Relaxed structures from a DFT study of a free-standing (0001) film of 10 cation layers cut from wurtzite (P63mc) GaN; bare

They can include metastable forms, forms that only their symmetry keeps from distorting, and reference structures, such as a clean host or a free molecule. Many lattices were held, and may come from another functional. Learned potentials proposed many of the starting structures, and made any amorphous part.

A film (10 Ga and 10 N atoms), relaxed in r2SCAN+rVV10:
20
Lattice="3.1847 0 0 1.5923 2.758 0 0 0 36.6" pbc="T T F"
Ga 1.591 0.914 7.045
N 3.183 1.833 6.994
N 1.591 0.914 9.512
Ga 3.183 1.834 9.499
Ga 1.59 0.914 12.029
N 3.183 1.833 12.027
N 1.59 0.913 14.54
Ga 3.182 1.832 14.54
Ga 1.59 0.91 17.048
N 3.182 1.829 17.048
N 1.589 0.907 19.555
Ga 3.181 1.826 19.555
Ga 1.588 0.907 22.063
N 3.18 1.826 22.063
N 1.586 0.908 24.576
Ga 3.178 1.828 24.574
Ga 1.583 0.911 27.101
N 3.175 1.83 27.089
N 1.582 0.912 29.606
Ga 3.174 1.832 29.555
